Relaxed structures from a DFT study of one Co atom on free-standing monolayer h-BN with a Stone-Wales defect

They can include metastable forms and reference structures, such as a clean host or a free molecule. Learned potentials proposed many of the starting structures, and made any amorphous part.

A slab (B36CoN36, net moment 1 μB), relaxed in r2SCAN+rVV10:
73
Lattice="14.9964 0 0 -7.4982 12.9873 0 0 0 14" pbc="T T F"
B 4.378 0.362 5.889
B 6.873 0.361 5.875
B 9.37 0.361 5.875
B 11.866 0.362 5.889
N -0.628 1.808 5.902
N 1.875 1.808 5.902
N 4.374 1.804 5.886
N 6.873 1.804 5.876
N 9.371 1.804 5.876
N 11.87 1.804 5.887
B 0.624 2.53 5.898
B 3.127 2.529 5.888
B 5.624 2.526 5.88
B 8.122 2.526 5.876
B 10.62 2.526 5.88
B 13.117 2.529 5.888
N -1.877 3.97 5.876
N 0.624 3.969 5.878
N 3.124 3.97 5.875
N 5.623 3.969 5.875
N 8.122 3.968 5.875
N 10.621 3.969 5.876
B -0.627 4.691 5.875
B 1.874 4.691 5.875
B 4.374 4.691 5.874
B 6.872 4.69 5.875
B 9.371 4.69 5.876
B 11.87 4.691 5.874
N -3.125 6.133 5.871
N -0.626 6.133 5.869
N 1.873 6.133 5.869
N 4.373 6.133 5.871
N 6.872 6.132 5.875
N 9.372 6.132 5.875
B -1.876 6.854 5.87
B 0.624 6.855 5.869
B 3.123 6.854 5.87
B 5.622 6.853 5.874
B 8.122 6.853 5.879
B 10.621 6.853 5.875
N -4.374 8.296 5.876
N -1.876 8.297 5.87
N 0.624 8.297 5.868
N 3.123 8.297 5.87
N 5.622 8.296 5.876
N 8.122 8.296 5.886
B -3.125 9.018 5.876
B -0.626 9.019 5.87
B 1.873 9.019 5.87
B 4.372 9.018 5.876
B 6.871 9.014 5.889
B 9.373 9.014 5.889
N -5.622 10.459 5.904
N -3.125 10.461 5.88
N -0.626 10.462 5.87
N 1.873 10.462 5.871
N 4.372 10.461 5.88
N 6.869 10.458 5.904
B -4.371 11.181 5.9
B -1.874 11.183 5.877
B 0.624 11.184 5.871
B 3.122 11.183 5.877
B 5.619 11.181 5.9
N -4.371 12.626 5.904
N -1.874 12.626 5.877
N 0.624 12.626 5.872
N 3.121 12.626 5.877
N 5.618 12.626 5.904
B 1.892 0.371 5.959
B 14.352 0.372 5.958
B 8.122 11.162 5.958
N -6.875 12.627 6.012
Co -6.868 12.632 8.132

A slab (B36CoN36, net moment 1 μB), relaxed in r2SCAN+rVV10:
73
Lattice="14.9964 0 0 -7.4982 12.9873 0 0 0 14" pbc="T T F"
N 6.772 10.247 5.891
B 5.536 11.003 6
B 7.921 11.08 6.095
N 5.666 12.435 6.104
B 6.825 8.863 6.151
N 4.29 10.351 6.156
B 7.116 12.56 6.204
N 5.577 8.189 6.335
N 8.113 8.223 6.313
N -5.731 10.482 6.292
B 3.095 11.141 6.342
B 11.983 0.274 6.358
B 4.327 8.931 6.356
B 9.328 9 6.365
N 3.171 12.59 6.389
B 8.145 6.795 6.526
N -4.407 8.301 6.536
N 1.834 10.457 6.513
B -4.5 11.26 6.531
B 9.414 0.331 6.556
N 0.3 0.693 6.605
N 12.027 1.729 6.58
N 9.407 6.089 6.613
B 10.635 6.841 6.631
N 3.09 8.276 6.643
B -3.182 9.062 6.623
N -3.225 10.525 6.603
B 0.587 11.191 6.597
N 0.622 12.631 6.614
N 9.452 1.77 6.652
B 10.739 2.463 6.651
N 10.705 3.916 6.713
B 9.438 4.642 6.699
N 6.895 6.09 6.668
B 5.626 6.799 6.651
B 1.843 9.022 6.66
N -0.685 10.497 6.664
B -1.95 11.224 6.675
B 6.86 0.366 6.751
B 8.188 2.494 6.769
B 13.281 2.466 6.8
N 8.18 3.935 6.776
B 6.921 4.661 6.84
B 11.941 4.659 6.808
N -3.105 6.122 6.774
N -1.924 8.339 6.755
N 0.589 8.333 6.832
B -0.67 9.054 6.75
N -4.543 12.732 6.755
N -1.94 12.666 6.762
B 4.299 0.412 6.911
N 6.91 1.801 6.854
N -0.34 1.929 6.928
N 4.39 6.141 6.947
B -1.888 6.89 6.859
B 3.132 6.875 6.937
B 1.752 0.66 6.996
B 5.669 2.53 7.035
N -1.789 3.938 6.952
B 0.616 6.908 7.046
N 5.671 3.973 7.053
N -0.637 6.189 7.062
N 4.4 1.838 7.154
B 4.429 4.727 7.164
B -0.602 4.751 7.179
N 1.887 6.213 7.192
B 3.215 2.629 7.41
B 0.746 2.728 7.382
N 3.19 4.065 7.437
B 1.928 4.802 7.419
N 1.965 1.98 7.49
N 0.662 4.127 7.491
Co -6.318 11.787 8.109

A slab (B36CoN36, net moment 1 μB), relaxed in r2SCAN+rVV10:
73
Lattice="14.9964 0 0 -7.4982 12.9873 0 0 0 14" pbc="T T F"
Co 13.258 1.352 5.659
N 6.785 10.269 6.642
B 6.829 8.866 6.828
N 4.289 10.365 6.841
B 5.544 11.015 6.755
N 5.572 8.189 6.943
B 7.929 11.077 6.949
N 8.108 8.221 7.021
B 4.32 8.931 6.974
N 5.673 12.448 6.987
B 3.08 11.135 7.072
B 5.618 6.792 7.241
B 8.139 6.789 7.21
N 3.078 8.269 7.233
B 9.318 9.006 7.164
N 1.818 10.45 7.212
N -5.754 10.479 7.184
B 7.135 12.544 7.191
N 3.149 12.575 7.206
B 11.952 0.255 7.253
N 6.886 6.081 7.295
N -4.421 8.295 7.347
B 1.828 9.011 7.305
B 9.393 0.319 7.374
N 9.398 6.081 7.35
B 10.625 6.834 7.41
B -3.201 9.059 7.449
N -0.703 10.489 7.442
B 0.57 11.182 7.357
N 0.604 12.62 7.416
N 12.005 1.7 7.523
N 9.438 1.758 7.48
B 8.173 2.487 7.542
B 10.716 2.457 7.508
N 8.171 3.928 7.502
N 10.695 3.906 7.524
B 9.429 4.636 7.453
B 6.911 4.656 7.502
N 4.378 6.133 7.515
B 3.121 6.864 7.514
N -1.938 8.332 7.534
N 0.578 8.323 7.499
B -0.685 9.046 7.491
N -3.252 10.522 7.481
B -1.971 11.215 7.513
B -4.541 11.258 7.464
B 6.84 0.356 7.558
N 6.899 1.793 7.626
B 11.938 4.647 7.617
N -3.116 6.111 7.565
B -1.898 6.882 7.624
N -1.957 12.657 7.604
B 13.294 2.445 7.68
N 5.66 3.97 7.707
B 0.608 6.897 7.705
N -4.564 12.719 7.724
B 4.277 0.401 7.767
N 0.282 0.591 7.809
B 5.658 2.528 7.763
N -1.794 3.929 7.784
B 4.42 4.727 7.78
N -0.642 6.181 7.787
N 1.882 6.203 7.795
N 4.396 1.84 7.925
B -0.604 4.745 7.943
B 1.764 0.646 7.956
N -0.36 1.871 8.04
N 3.19 4.074 8.092
B 1.926 4.802 8.072
B 3.222 2.643 8.157
N 0.67 4.129 8.23
N 1.984 1.995 8.341
B 0.749 2.724 8.276

A slab (B36CoN36, net moment 3 μB), relaxed in r2SCAN+rVV10:
73
Lattice="14.9964 0 0 -7.4982 12.9873 0 0 0 14" pbc="T T F"
Co -6.313 12.878 5.712
N 6.823 10.283 6.634
B 5.572 11.026 6.728
B 8.014 11.089 6.753
N 5.677 12.457 6.846
B 6.864 8.891 6.913
N 4.323 10.366 6.884
B 7.121 12.62 6.954
N 5.611 8.212 7.073
N 8.138 8.228 7.096
B 4.356 8.944 7.074
B 3.118 11.145 7.079
B 11.995 0.277 7.154
B 9.353 8.999 7.203
N -5.706 10.463 7.156
N 1.854 10.457 7.244
N 3.185 12.59 7.157
B 9.427 0.328 7.329
B 8.167 6.799 7.29
N 3.114 8.28 7.336
N 9.467 1.766 7.438
N 6.916 6.092 7.386
N 9.426 6.086 7.412
B 5.653 6.811 7.351
N -4.385 8.292 7.392
B 1.864 9.02 7.372
N -0.668 10.492 7.445
B -4.499 11.237 7.418
B 0.605 11.187 7.354
N 0.635 12.627 7.377
B 6.87 0.361 7.504
N 12.041 1.717 7.452
B 8.203 2.491 7.519
B 10.755 2.457 7.481
N 8.197 3.932 7.522
N 10.721 3.91 7.546
B 9.456 4.64 7.491
B 6.939 4.662 7.546
B 10.656 6.834 7.462
B -0.65 9.049 7.524
B -3.164 9.054 7.471
N -3.211 10.517 7.471
B -1.935 11.216 7.485
N -1.931 12.66 7.536
N 6.924 1.797 7.582
N -3.085 6.112 7.608
N 4.411 6.144 7.606
B 3.154 6.874 7.605
N -1.902 8.331 7.566
N 0.612 8.328 7.558
N -4.547 12.714 7.62
B 4.305 0.406 7.677
B 13.29 2.442 7.732
B 5.683 2.529 7.729
N 5.685 3.971 7.725
B 11.96 4.649 7.652
B -1.867 6.882 7.665
N 0.271 0.589 7.75
N -1.772 3.923 7.819
B 4.448 4.729 7.819
N -0.612 6.18 7.831
B 0.639 6.901 7.763
B 1.766 0.646 7.88
N 4.413 1.838 7.858
N 1.911 6.206 7.861
N -0.355 1.879 7.986
B -0.58 4.743 7.979
B 3.238 2.635 8.115
N 3.212 4.067 8.097
B 1.952 4.799 8.103
B 0.764 2.717 8.247
N 0.694 4.122 8.247
N 1.998 1.985 8.288

A slab (B36CoN36, net moment 1 μB), relaxed in r2SCAN+rVV10:
73
Lattice="14.9964 0 0 -7.4982 12.9873 0 0 0 14" pbc="T T F"
B 1.887 0.352 6.093
B 4.377 0.36 6.114
B 6.873 0.361 6.136
B 9.37 0.361 6.136
B 11.866 0.36 6.113
B 14.356 0.352 6.092
N -0.629 1.805 6.075
N 1.875 1.805 6.075
N 4.374 1.804 6.121
N 6.872 1.804 6.141
N 9.371 1.804 6.141
N 11.869 1.804 6.121
B 0.623 2.543 6.093
B 3.133 2.532 6.113
B 5.625 2.527 6.138
B 8.121 2.526 6.147
B 10.618 2.527 6.138
B 13.11 2.532 6.112
N -1.877 3.97 6.12
N 0.623 3.98 6.087
N 3.124 3.97 6.12
N 5.623 3.969 6.144
N 10.62 3.969 6.143
B -0.628 4.696 6.112
B 1.874 4.696 6.112
B 4.374 4.692 6.137
B 11.869 4.692 6.137
N -3.126 6.134 6.139
N -0.627 6.136 6.123
N 1.874 6.136 6.123
N 4.373 6.134 6.139
B -1.877 6.856 6.134
B 0.623 6.857 6.126
B 3.124 6.856 6.134
B 5.623 6.855 6.145
B 8.121 6.854 6.149
B 10.62 6.855 6.145
N -4.376 8.297 6.139
N -1.876 8.298 6.135
N 0.623 8.299 6.132
N 3.123 8.298 6.135
N 5.622 8.297 6.139
N 8.121 8.297 6.141
B -3.125 9.018 6.134
B -0.626 9.02 6.134
B 1.873 9.02 6.134
B 4.372 9.018 6.134
B 6.871 9.017 6.135
B 9.372 9.017 6.136
N -5.625 10.461 6.119
N -3.124 10.461 6.124
N -0.626 10.462 6.133
N 1.872 10.462 6.132
N 4.371 10.461 6.124
N 6.871 10.461 6.118
B -4.372 11.18 6.112
B -1.875 11.183 6.128
B 0.623 11.184 6.135
B 3.121 11.183 6.127
B 5.618 11.18 6.112
B 8.121 11.172 6.11
N -6.875 12.624 6.073
N -4.367 12.622 6.09
N -1.874 12.627 6.125
N 0.623 12.627 6.137
N 3.12 12.627 6.125
N 5.614 12.622 6.089
N 8.121 3.969 6.151
B 6.872 4.691 6.151
B 9.371 4.691 6.15
N 6.872 6.133 6.15
N 9.371 6.133 6.15
Co 0.626 1.121 7.927

A slab (B36CoN36, net moment 1 μB), relaxed in r2SCAN+rVV10:
73
Lattice="14.9964 0 0 -7.4982 12.9873 0 0 0 14" pbc="T T F"
B 1.877 0.359 5.898
B 4.374 0.361 5.878
B 6.872 0.361 5.874
B 9.37 0.361 5.878
B 11.867 0.359 5.898
N 1.878 1.803 5.902
N 4.375 1.804 5.878
N 6.872 1.804 5.875
N 9.37 1.804 5.878
N 11.867 1.803 5.901
B 3.128 2.527 5.89
B 5.624 2.526 5.878
B 8.121 2.526 5.878
B 10.616 2.527 5.888
N -1.877 3.972 5.9
N 0.625 3.973 5.902
N 3.124 3.969 5.888
N 5.623 3.969 5.88
N 8.122 3.969 5.879
N 10.62 3.969 5.887
B -0.626 4.694 5.898
B 1.877 4.694 5.889
B 4.374 4.691 5.883
B 6.872 4.69 5.88
B 9.37 4.691 5.882
B 11.867 4.694 5.888
N -3.126 6.134 5.876
N -0.626 6.134 5.879
N 1.874 6.134 5.878
N 4.373 6.133 5.879
N 6.872 6.133 5.88
N 9.371 6.133 5.878
B -1.876 6.856 5.877
B 0.624 6.856 5.877
B 3.124 6.855 5.877
B 5.623 6.854 5.88
B 8.122 6.854 5.879
B 10.62 6.855 5.876
N -4.375 8.297 5.873
N -1.876 8.298 5.872
N 0.624 8.298 5.872
N 3.123 8.297 5.874
N 5.623 8.297 5.879
N 8.122 8.297 5.878
B -3.126 9.019 5.873
B -0.626 9.019 5.872
B 1.873 9.019 5.873
B 4.373 9.018 5.877
B 6.872 9.017 5.882
B 9.372 9.018 5.876
N -5.624 10.46 5.877
N -3.125 10.462 5.872
N -0.626 10.462 5.871
N 1.873 10.462 5.873
N 4.372 10.46 5.878
N 6.872 10.461 5.887
B -4.374 11.182 5.877
B -1.876 11.183 5.872
B 0.623 11.183 5.873
B 3.122 11.182 5.878
B 5.621 11.178 5.889
B 8.123 11.178 5.888
N -6.872 12.623 5.901
N -4.374 12.626 5.88
N -1.875 12.626 5.873
N 0.623 12.626 5.873
N 3.122 12.626 5.88
N 5.62 12.623 5.901
B 14.37 0.339 5.955
N -0.626 1.804 6.009
B 0.642 2.536 5.957
B 13.102 2.536 5.954
Co -0.622 1.805 8.129

A slab (B36CoN36, net moment 1 μB), relaxed in r2SCAN+rVV10:
73
Lattice="14.9964 0 0 -7.4982 12.9873 0 0 0 14" pbc="T T F"
B 1.882 0.358 6.111
B 4.377 0.359 6.133
B 6.874 0.359 6.132
B 9.37 0.358 6.111
B 11.86 0.351 6.092
B 14.388 0.351 6.093
N -0.621 1.803 6.074
N 1.878 1.802 6.119
N 4.377 1.802 6.138
N 6.875 1.802 6.138
N 9.373 1.802 6.119
N 11.872 1.803 6.075
B 0.637 2.53 6.111
B 3.129 2.525 6.135
B 5.626 2.524 6.143
B 8.123 2.525 6.135
B 10.614 2.53 6.112
B 13.124 2.54 6.093
N -1.873 3.977 6.089
N 0.628 3.968 6.119
N 3.127 3.967 6.14
N 5.626 3.967 6.148
N 8.125 3.967 6.141
N 10.624 3.968 6.12
B -0.621 4.693 6.112
B 1.879 4.69 6.134
B 4.377 4.689 6.147
B 6.875 4.688 6.148
B 9.373 4.69 6.136
B 11.873 4.693 6.112
N -3.123 6.134 6.123
N -0.622 6.134 6.122
N 1.877 6.132 6.136
N 4.376 6.131 6.146
N 6.875 6.131 6.148
N 9.374 6.132 6.139
B -1.873 6.854 6.126
B 0.628 6.854 6.132
B 3.127 6.852 6.141
B 5.626 6.852 6.146
B 8.125 6.852 6.143
B 10.624 6.854 6.134
N -4.372 8.296 6.134
N -1.873 8.296 6.13
N 0.627 8.296 6.132
N 3.126 8.295 6.135
N 5.626 8.295 6.139
N 8.125 8.295 6.137
B -3.122 9.017 6.132
B -0.623 9.017 6.131
B 1.876 9.016 6.13
B 4.376 9.015 6.132
B 6.876 9.015 6.134
B 9.375 9.016 6.133
N -5.62 10.458 6.122
N -3.122 10.46 6.13
N -0.623 10.46 6.129
N 1.875 10.458 6.12
N 4.375 10.459 6.116
N 6.876 10.459 6.117
B -4.371 11.181 6.125
B -1.873 11.182 6.131
B 0.625 11.181 6.124
B 3.122 11.178 6.109
B 5.626 11.17 6.109
B 8.129 11.178 6.111
N -6.862 12.62 6.088
N -4.37 12.624 6.122
N -1.873 12.625 6.133
N 0.624 12.624 6.121
N 3.117 12.62 6.087
N 5.626 12.622 6.073
Co 13.125 1.077 7.927

A slab (B36CoN36, net moment 1 μB), relaxed in r2SCAN+rVV10:
73
Lattice="14.9964 0 0 -7.4982 12.9873 0 0 0 14" pbc="T T F"
N 1.171 0.325 5.746
B -6.854 12.137 5.98
Co 14.236 0.545 6.231
B 2.063 0.618 6.876
B 8.058 10.857 6.987
N 5.472 12.522 7.08
N -4.382 12.671 7.309
N -0.618 1.981 7.352
N 6.799 10.345 7.409
B 5.547 11.123 7.395
B 11.827 0.334 7.464
N 1.899 1.902 7.51
N -5.657 10.403 7.457
B -4.42 11.205 7.456
N 11.865 1.799 7.6
B 0.629 2.612 7.603
B 13.112 2.573 7.63
B 4.349 0.38 7.673
N -3.183 10.489 7.739
N 3.084 12.621 7.728
B 9.344 0.361 7.849
N 4.357 1.82 7.847
B 10.618 2.517 7.823
B 9.343 8.997 7.833
N 4.33 10.437 7.776
B -1.92 11.198 7.826
B 3.086 11.179 7.822
N -1.912 12.639 7.817
B 6.841 0.369 7.909
N 9.358 1.805 7.878
B 3.119 2.569 7.862
N -1.903 3.995 7.923
B -3.169 9.043 7.914
B 6.821 8.972 7.855
N -0.672 10.477 7.947
B 0.585 11.192 7.946
N 0.591 12.633 7.914
N 6.853 1.809 7.973
B 5.604 2.53 8.004
B 8.109 2.525 7.986
N 0.614 4.011 7.972
N 10.606 3.962 7.965
B -0.65 4.713 8.016
B 11.847 4.701 8
N -4.407 8.303 7.979
N -1.919 8.323 8.03
N 8.09 8.285 7.961
B -0.666 9.037 8.032
B 4.335 9.014 8.01
N 1.836 10.469 7.973
N 3.105 3.987 8.125
N 5.602 3.969 8.147
N 8.105 3.965 8.077
B 1.855 4.716 8.121
B 9.357 4.682 8.06
N -3.155 6.145 8.079
N 9.35 6.129 8.103
N -0.659 6.155 8.126
B 8.098 6.846 8.103
B -1.91 6.875 8.086
B 10.594 6.859 8.067
N 0.584 8.317 8.123
N 3.088 8.308 8.148
N 5.584 8.285 8.078
B 1.837 9.031 8.085
B 4.353 4.696 8.196
B 6.854 4.685 8.152
N 6.849 6.129 8.185
N 1.845 6.155 8.22
B 5.594 6.849 8.194
B 0.591 6.873 8.165
B 3.095 6.867 8.225
N 4.346 6.138 8.254

A slab (B36CoN36, net moment 1 μB), relaxed in r2SCAN+rVV10:
73
Lattice="14.9964 0 0 -7.4982 12.9873 0 0 0 14" pbc="T T F"
Co -0.373 3.313 5.912
N 6.784 10.259 6.388
B 5.543 11.015 6.501
B 6.828 8.862 6.595
N 4.289 10.36 6.602
N 5.572 8.187 6.727
B 7.926 11.073 6.671
N 5.674 12.442 6.686
N 8.109 8.221 6.785
B 4.321 8.931 6.756
B 3.088 11.14 6.815
B 11.975 0.268 6.931
B 9.318 9.009 6.911
N -5.753 10.481 6.91
B 7.117 12.542 6.877
N 3.163 12.585 6.915
B 5.618 6.794 7.029
B 8.139 6.792 6.979
N 3.08 8.272 7.029
N 1.823 10.455 6.971
B 9.404 0.325 7.085
N 6.887 6.084 7.075
N 9.399 6.086 7.113
N -4.42 8.301 7.1
B 1.833 9.018 7.089
B 0.575 11.187 7.097
N 0.611 12.626 7.136
N 12.008 1.711 7.194
N 9.443 1.764 7.191
B 10.728 2.455 7.22
B 9.429 4.64 7.206
B 10.623 6.842 7.172
B -3.2 9.066 7.199
N -3.249 10.527 7.209
N -0.699 10.495 7.188
B -1.968 11.22 7.241
B -4.539 11.261 7.176
B 6.847 0.36 7.279
B 8.179 2.489 7.272
N 8.172 3.931 7.251
N 10.696 3.912 7.269
B 6.913 4.658 7.268
N -3.117 6.121 7.34
N 4.379 6.135 7.312
B 3.124 6.869 7.315
N -1.937 8.341 7.308
N 0.581 8.332 7.292
B -0.682 9.054 7.263
N -1.952 12.662 7.322
N 0.292 0.605 7.442
N 6.903 1.796 7.355
B 13.266 2.441 7.4
B 11.921 4.662 7.383
B -1.9 6.895 7.415
N -4.56 12.724 7.421
B 4.281 0.403 7.483
B 5.663 2.529 7.508
N 5.663 3.971 7.475
B 0.61 6.91 7.512
B 1.767 0.647 7.643
N -1.805 3.935 7.577
B 4.424 4.727 7.562
N -0.645 6.2 7.607
N 1.883 6.209 7.604
N 4.399 1.841 7.663
N -0.35 1.883 7.676
B -0.607 4.766 7.726
B 3.226 2.637 7.913
N 3.191 4.071 7.87
B 1.936 4.807 7.853
B 0.762 2.715 8.009
N 0.671 4.127 7.999
N 1.987 1.982 8.088

A slab (B36CoN36, net moment 3 μB), relaxed in r2SCAN+rVV10:
73
Lattice="14.9964 0 0 -7.4982 12.9873 0 0 0 14" pbc="T T F"
N 6.758 10.248 5.89
B 5.522 11.004 5.996
B 7.906 11.082 6.093
N 5.652 12.437 6.097
B 6.811 8.865 6.154
N 4.276 10.353 6.156
B 7.1 12.561 6.199
N 5.563 8.192 6.341
N 8.099 8.225 6.316
N -5.745 10.484 6.29
B 3.081 11.143 6.341
B 11.968 0.277 6.353
B 4.313 8.933 6.361
B 9.314 9.002 6.366
N 3.157 12.592 6.385
B 8.131 6.798 6.529
N -4.421 8.303 6.536
N 1.82 10.459 6.513
B -4.514 11.262 6.528
B 9.4 0.333 6.553
N 0.285 0.695 6.602
N 12.013 1.731 6.576
N 9.438 1.772 6.648
B 10.725 2.465 6.648
N 9.393 6.091 6.615
B 10.621 6.843 6.632
N 3.076 8.278 6.648
B -3.196 9.064 6.622
N -3.239 10.527 6.601
B 0.573 11.193 6.596
N 0.608 12.633 6.611
B 6.845 0.368 6.748
N 10.691 3.918 6.712
B 9.424 4.644 6.7
N 6.881 6.092 6.673
B 5.612 6.802 6.656
B 1.829 9.024 6.663
N -0.699 10.498 6.663
B -1.964 11.225 6.673
B 8.174 2.496 6.767
B 13.267 2.468 6.797
N 8.166 3.937 6.777
B 6.907 4.663 6.842
B 11.927 4.661 6.808
N -3.119 6.123 6.774
N -1.938 8.341 6.754
N 0.575 8.335 6.834
B -0.684 9.056 6.751
N -4.557 12.734 6.75
N -1.954 12.668 6.758
B 4.285 0.415 6.906
N 6.896 1.803 6.851
N -0.354 1.931 6.924
B -1.902 6.892 6.859
B 3.118 6.877 6.942
B 1.737 0.661 6.993
B 5.655 2.532 7.033
N -1.803 3.939 6.951
N 4.376 6.144 6.953
B 0.602 6.91 7.048
N 4.386 1.84 7.15
N 5.657 3.975 7.054
N -0.651 6.191 7.063
B 4.415 4.729 7.166
B -0.616 4.752 7.179
N 1.873 6.215 7.195
B 3.2 2.631 7.407
B 0.731 2.729 7.379
N 3.176 4.066 7.436
B 1.913 4.803 7.419
N 1.951 1.982 7.485
N 0.648 4.128 7.488
Co -6.326 11.792 8.11

A slab (B36CoN36, net moment 3 μB), relaxed in r2SCAN+rVV10:
73
Lattice="14.9964 0 0 -7.4982 12.9873 0 0 0 14" pbc="T T F"
N 1.89 6.122 5.916
N 4.391 6.106 5.929
B 0.639 6.847 5.942
B 3.141 6.833 5.894
N 0.637 8.292 5.928
N 3.137 8.275 5.881
B 1.89 9.008 5.925
B 4.389 8.982 5.947
B 4.392 4.666 6.033
N -0.611 6.132 6.02
N 6.894 6.101 6.031
B -1.863 6.848 6.044
B 5.645 6.823 5.963
N -1.866 8.293 6.042
N 5.643 8.265 5.97
B -0.614 9.011 6.012
N 4.383 10.419 6.039
N 1.891 10.453 6.003
N 5.642 3.943 6.093
N 3.139 3.953 6.115
B 1.894 4.688 6.065
B 6.896 4.661 6.091
N -3.106 6.117 6.095
N 9.396 6.102 6.119
B 8.145 6.82 6.092
B 10.641 6.833 6.11
N -4.359 8.276 6.144
B -3.116 9.009 6.145
N -0.617 10.454 6.08
B 0.639 11.171 6.082
B 3.144 11.167 6.088
B 6.89 0.344 6.21
B 9.394 0.344 6.245
N 6.895 1.785 6.21
B 5.64 2.505 6.188
B 8.153 2.503 6.229
N 8.148 3.942 6.176
N 0.65 3.995 6.235
B -0.607 4.702 6.197
B 9.401 4.66 6.19
B 11.896 4.678 6.227
N 8.143 8.259 6.16
B 6.892 8.974 6.151
B -1.868 11.17 6.197
N 0.644 12.612 6.17
N 3.148 12.612 6.25
N 4.383 1.79 6.285
N 9.409 1.784 6.311
B 3.134 2.523 6.315
N 10.653 3.943 6.298
N -1.85 3.977 6.334
B 9.387 8.987 6.255
N -3.124 10.453 6.25
B 5.62 11.089 6.307
N -1.862 12.613 6.251
B 4.391 0.348 6.362
B 10.668 2.502 6.418
N 6.882 10.394 6.395
B 11.882 0.336 6.5
N -5.615 10.411 6.506
B -4.374 11.157 6.459
N 1.885 1.833 6.612
N 11.924 1.785 6.646
N 5.581 12.506 6.568
N -4.357 12.617 6.556
B 0.667 2.636 6.708
B 1.953 0.407 6.848
B 13.157 2.59 6.761
B 8.112 11.042 6.87
N -0.559 2.146 7.267
B 6.642 12.905 7.369
N -0.438 0.998 8.119
Co -6.699 12.554 8.071

A slab (B36CoN36, net moment 1 μB), relaxed in r2SCAN+rVV10:
73
Lattice="14.9964 0 0 -7.4982 12.9873 0 0 0 14" pbc="T T F"
Co 0.631 1.117 6.073
B 1.887 0.353 7.908
B 4.378 0.36 7.889
B 6.873 0.362 7.867
B 9.37 0.362 7.867
B 11.866 0.36 7.888
B 14.356 0.353 7.908
N -0.628 1.806 7.925
N 1.875 1.806 7.926
N 4.374 1.805 7.881
N 6.873 1.805 7.862
N 9.371 1.805 7.862
N 11.869 1.805 7.881
B 0.623 2.544 7.908
B 3.133 2.532 7.89
B 5.625 2.527 7.865
B 8.122 2.527 7.857
B 10.619 2.527 7.865
B 13.11 2.532 7.889
N -1.877 3.971 7.882
N 0.623 3.98 7.915
N 3.124 3.971 7.883
N 5.623 3.97 7.86
N 8.122 3.97 7.853
N 10.621 3.97 7.86
B -0.628 4.696 7.891
B 1.875 4.696 7.891
B 4.375 4.693 7.867
B 6.873 4.691 7.854
B 9.371 4.691 7.853
B 11.869 4.692 7.866
N -3.126 6.134 7.864
N -0.627 6.136 7.88
N 1.874 6.136 7.881
N 4.373 6.134 7.865
N 6.872 6.134 7.854
N 9.371 6.134 7.854
B -1.877 6.857 7.87
B 0.623 6.857 7.878
B 3.124 6.857 7.87
B 5.623 6.855 7.859
B 8.122 6.855 7.854
B 10.621 6.855 7.859
N -4.375 8.298 7.864
N -1.876 8.299 7.869
N 0.623 8.299 7.872
N 3.123 8.299 7.869
N 5.622 8.298 7.864
N 8.122 8.298 7.861
B -3.125 9.019 7.869
B -0.626 9.02 7.87
B 1.873 9.02 7.87
B 4.372 9.019 7.869
B 6.871 9.017 7.867
B 9.372 9.017 7.867
N -5.624 10.461 7.883
N -3.124 10.461 7.879
N -0.626 10.463 7.871
N 1.873 10.463 7.871
N 4.371 10.461 7.879
N 6.871 10.461 7.883
B -4.372 11.181 7.89
B -1.875 11.184 7.875
B 0.623 11.184 7.869
B 3.121 11.184 7.875
B 5.619 11.181 7.89
B 8.122 11.173 7.891
N -6.875 12.625 7.927
N -4.367 12.622 7.912
N -1.874 12.627 7.878
N 0.623 12.627 7.867
N 3.12 12.627 7.877
N 5.614 12.623 7.911

A slab (B36CoN36, net moment 1 μB), relaxed in r2SCAN+rVV10:
73
Lattice="14.9964 0 0 -7.4982 12.9873 0 0 0 14" pbc="T T F"
Co -6.343 11.816 5.89
N 1.939 2.015 6.511
N 0.635 4.162 6.511
B 3.188 2.664 6.592
B 0.719 2.762 6.618
N 3.164 4.1 6.564
B 1.901 4.837 6.582
N 4.373 1.873 6.848
B -0.629 4.785 6.821
B 4.402 4.762 6.837
N 1.861 6.247 6.809
N 5.644 4.008 6.948
N -0.664 6.224 6.938
B 1.725 0.695 7.004
B 5.643 2.565 6.966
N -1.816 3.972 7.047
B 0.589 6.942 6.955
B 4.272 0.447 7.089
N 6.883 1.835 7.147
N -0.367 1.963 7.071
N 4.363 6.176 7.053
B -1.915 6.925 7.14
B 3.106 6.91 7.063
B 6.833 0.401 7.249
B 8.161 2.529 7.232
B 13.254 2.501 7.2
N 8.154 3.97 7.224
B 6.894 4.696 7.161
B 11.914 4.694 7.191
N -3.132 6.156 7.225
N -1.951 8.374 7.245
N 0.562 8.368 7.168
B -0.697 9.089 7.249
N -1.967 12.701 7.238
N -4.57 12.766 7.244
N 9.425 1.805 7.349
B 10.713 2.498 7.349
N 10.678 3.951 7.286
B 9.411 4.677 7.3
N 6.868 6.125 7.331
B 5.599 6.834 7.349
B 1.817 9.057 7.339
N -0.712 10.531 7.336
B -1.976 11.258 7.324
B 9.387 0.366 7.444
N 0.272 0.727 7.391
N 12 1.764 7.42
N 9.38 6.124 7.386
B 10.608 6.876 7.368
N 3.063 8.311 7.356
B -3.209 9.097 7.376
N -3.252 10.56 7.397
B 0.561 11.226 7.403
N 0.595 12.666 7.387
B 8.118 6.83 7.474
N -4.434 8.336 7.464
N 1.807 10.492 7.487
B -4.527 11.294 7.469
B 11.956 0.309 7.643
B 4.3 8.966 7.643
B 9.302 9.035 7.636
N 3.144 12.625 7.612
N 5.55 8.224 7.664
N 8.086 8.258 7.687
N -5.757 10.517 7.71
B 3.068 11.176 7.658
B 6.799 8.898 7.849
N 4.263 10.386 7.844
B 7.089 12.594 7.795
B 7.894 11.115 7.905
N 5.639 12.47 7.897
B 5.51 11.038 8
N 6.745 10.282 8.11
